Relaxed surfaces of Cr4SeS3 (I4/mmm)

Miller indices refer to the conventional cell with roughly a = 4.9 Å, c = 11.6 Å. A slab's termination, or an adsorbate's site, needn't be the most stable one. Unless it was free, the lattice is the bulk crystal's, which may come from another functional.

A (001) slab (12 Cr, 9 S and 3 Se atoms, net moment 0.3 μB), relaxed in r2SCAN+rVV10 with the first 8 atoms held:
24
Lattice="5.1093 0 0 0 5.1093 0 0 0 27.0726" pbc="T T F"
S 0 0 12.225
Cr 2.555 0 12.225
Cr 0 2.555 12.225
Se 2.555 2.555 12.225
Cr 0 0 14.688
S 2.555 0 14.768
S 0 2.555 14.768
Cr 2.555 2.555 14.847
Se 0 0 6.909
S 2.555 2.555 7.165
Cr 2.555 0 7.337
Cr 0 2.555 7.337
Cr 0 0 9.637
Cr 2.555 2.555 9.599
S 2.555 0 9.761
S 0 2.555 9.761
Se 0 0 17.245
Cr 2.555 0 17.338
Cr 0 2.555 17.338
S 2.555 2.555 17.263
Cr 2.555 2.555 19.696
Cr 0 0 19.837
S 2.555 0 19.836
S 0 2.555 19.836

A (001) slab (20 Cr, 15 S and 5 Se atoms, net moment 0.6 μB), relaxed in r2SCAN+rVV10:
40
Lattice="5.1093 0 0 0 10.1706 0 0 0 24.4986" pbc="T T F"
Se 0 0 6.878
S 0 5.085 7.114
Cr 2.555 5.085 7.089
Cr 2.555 0 7.24
S 2.555 2.541 7.234
S 2.555 7.63 7.234
Cr 0 2.608 7.263
Cr 0 7.562 7.263
Cr 0 0 9.558
Cr 0 5.085 9.622
Cr 2.555 2.468 9.7
Se 2.555 5.085 9.724
Cr 2.555 7.703 9.7
S 2.555 0 9.762
S 0 2.53 9.786
S 0 7.64 9.786
Se 0 0 12.249
Cr 2.555 0 12.249
S 2.555 2.546 12.249
Cr 0 2.614 12.249
S 0 5.085 12.249
Cr 2.555 5.085 12.249
Cr 0 7.557 12.249
S 2.555 7.624 12.249
S 2.555 0 14.737
S 0 2.53 14.713
S 0 7.64 14.713
Cr 2.555 2.468 14.798
Se 2.555 5.085 14.775
Cr 2.555 7.703 14.798
Cr 0 0 14.941
Cr 0 5.085 14.877
Cr 0 2.608 17.235
Cr 0 7.562 17.235
Cr 2.555 0 17.258
S 2.555 2.541 17.264
S 2.555 7.63 17.264
S 0 5.085 17.385
Cr 2.555 5.085 17.41
Se 0 0 17.62

A (107) slab (32 Cr, 24 S and 8 Se atoms, net moment 0.4 μB), relaxed in r2SCAN+rVV10 with the first 28 atoms held:
64
Lattice="5.1093 0 0 -2.5547 18.5916 0 0 0 27.2071" pbc="T T F"
Cr 0 3.848 11.333
Se 2.555 3.848 11.333
Cr 0 11.894 11.606
S 2.555 11.915 11.682
S 0 1.391 12.031
Cr 2.555 1.391 12.031
S 0 9.458 12.381
Cr 2.555 9.48 12.457
Se 0 17.525 12.73
Cr 2.555 17.525 12.73
Cr 0 6.979 13.003
S 2.555 7.001 13.079
Cr 0 15.068 13.429
S 2.555 15.068 13.429
S 0 4.544 13.778
Cr 2.555 4.565 13.855
Se 0 12.611 14.128
Cr 2.555 12.611 14.128
Cr 0 2.065 14.401
S 2.555 2.086 14.477
Cr 0 10.154 14.826
S 2.555 10.154 14.826
S 2.555 18.221 15.176
Cr 0 18.243 15.252
Se 0 7.696 15.525
Cr 2.555 7.696 15.525
Cr 2.555 15.742 15.798
S 0 15.764 15.875
Se 2.555 18.545 7.156
Cr 0 18.303 7.521
S 0 15.921 7.887
Cr 2.555 16.151 8.054
Se 2.555 13.576 8.352
Cr 0 13.618 8.764
S 0 11.165 9.242
Cr 2.555 11.227 9.36
Cr 0 0.542 9.673
S 2.555 0.564 9.719
Se 2.555 8.704 9.745
Cr 0 8.763 10.06
Cr 0 16.738 10.225
S 2.555 16.702 10.43
S 0 6.304 10.614
Cr 2.555 6.344 10.742
Cr 2.555 14.314 11.003
S 0 14.387 11.089
S 2.555 5.219 16.156
Cr 0 5.262 16.193
S 2.555 13.315 16.575
Cr 0 13.352 16.609
Se 0 2.833 16.8
Cr 2.555 2.8 16.941
Cr 2.555 10.875 17.149
S 0 10.886 17.262
Cr 0 0.348 17.641
S 2.555 0.383 17.579
Cr 0 8.487 17.991
S 2.555 8.48 17.953
Cr 2.555 6.053 18.48
S 0 6.026 18.6
Cr 0 3.602 19.265
S 2.555 3.743 19.299
Cr 2.555 1.362 19.734
S 0 1.257 19.933

A (107) slab (32 Cr, 24 S and 8 Se atoms, net moment 0.6 μB), relaxed in r2SCAN+rVV10 with the first 24 atoms held:
64
Lattice="5.1093 0 0 -2.5547 18.5916 0 0 0 25.1108" pbc="T T F"
Cr 0 6.979 10.557
S 2.555 7.001 10.634
Cr 0 15.068 10.983
S 2.555 15.068 10.983
S 0 4.544 11.333
Cr 2.555 4.565 11.409
Se 0 12.611 11.682
Cr 2.555 12.611 11.682
Cr 0 2.065 11.955
S 2.555 2.086 12.031
Cr 0 10.154 12.381
S 2.555 10.154 12.381
S 2.555 18.221 12.73
Cr 0 18.243 12.807
Se 0 7.696 13.079
Cr 2.555 7.696 13.079
Cr 2.555 15.742 13.352
S 0 15.764 13.429
Cr 0 5.239 13.778
S 2.555 5.239 13.778
S 2.555 13.306 14.128
Cr 0 13.328 14.204
Se 0 2.782 14.477
Cr 2.555 2.782 14.477
S 2.555 0.452 7.221
Cr 0 0.394 7.436
Se 2.555 8.765 7.379
Cr 0 8.594 7.801
S 2.555 16.608 7.852
Cr 0 16.729 7.897
S 0 6.201 8.174
Cr 2.555 6.4 8.274
S 0 14.324 8.563
Cr 2.555 14.302 8.669
Se 2.555 3.869 8.786
Cr 0 3.895 8.99
Cr 0 11.905 9.181
S 2.555 11.922 9.278
Cr 2.555 1.392 9.502
S 0 1.468 9.574
Cr 2.555 9.468 9.923
S 0 9.551 9.977
Cr 2.555 17.495 10.229
Se 0 17.559 10.361
S 0 10.836 14.765
Cr 2.555 10.906 14.929
S 2.555 0.205 15.203
Cr 0 0.328 15.262
S 2.555 8.378 15.469
Cr 0 8.453 15.637
Cr 0 16.359 15.785
Se 2.555 16.451 15.994
Cr 2.555 5.986 16.119
S 0 5.967 16.176
Cr 2.555 13.956 16.459
S 0 13.992 16.582
Cr 0 3.586 16.914
S 2.555 3.675 16.886
Cr 0 11.521 17.118
Cr 2.555 1.303 17.331
S 0 1.254 17.559
Cr 2.555 9.226 17.689
Se 2.555 11.748 17.656
S 0 9.25 17.919

A (116) slab (28 Cr, 21 S and 7 Se atoms, net moment 0.2 μB), relaxed in r2SCAN+rVV10 with the first 25 atoms held:
56
Lattice="7.2257 0 0 0 11.9722 0 0 0 27.252" pbc="T T F"
Cr 3.613 9.815 11.048
S 0 2.16 11.744
Se 3.613 2.16 11.744
S 1.806 8.146 11.744
S 5.419 8.146 11.744
Cr 3.613 6.477 12.439
Cr 1.806 0.525 12.511
Cr 5.419 0.525 12.511
Cr 0 6.544 12.583
S 1.806 4.875 13.278
S 5.419 4.875 13.278
Se 0 10.861 13.278
S 3.613 10.861 13.278
Cr 0 3.206 13.974
Cr 1.806 9.226 14.046
Cr 5.419 9.226 14.046
Cr 3.613 3.274 14.118
S 1.806 1.605 14.813
S 5.419 1.605 14.813
S 0 7.591 14.813
Se 3.613 7.591 14.813
Cr 3.613 11.908 15.508
Cr 1.806 5.955 15.58
Cr 5.419 5.955 15.58
Cr 0 0.003 15.652
Se 0 11.907 7.324
Cr 1.58 10.261 8.295
Cr 5.646 10.261 8.295
Se 3.613 8.699 8.478
S 0 8.457 8.649
Cr 1.85 7.074 9.552
Cr 5.375 7.074 9.552
Cr 0 0.758 9.699
Se 0 5.333 10.02
S 3.613 5.403 10.187
S 1.801 11.308 10.39
S 5.424 11.308 10.39
Cr 0 9.667 10.88
Cr 1.811 3.849 11.069
Cr 5.414 3.849 11.069
Se 0 4.35 16.192
S 3.613 4.175 16.326
S 1.823 10.294 16.313
S 5.403 10.294 16.313
Cr 0 8.691 16.983
Cr 1.791 2.675 17.12
Cr 5.435 2.675 17.12
Cr 3.613 8.741 17.113
S 0 1.163 17.804
S 1.798 7.113 17.826
S 5.428 7.113 17.826
Cr 3.613 5.453 18.442
Cr 0 5.492 18.496
S 1.815 3.983 19.237
S 5.411 3.983 19.237
Cr 0 2.593 19.62
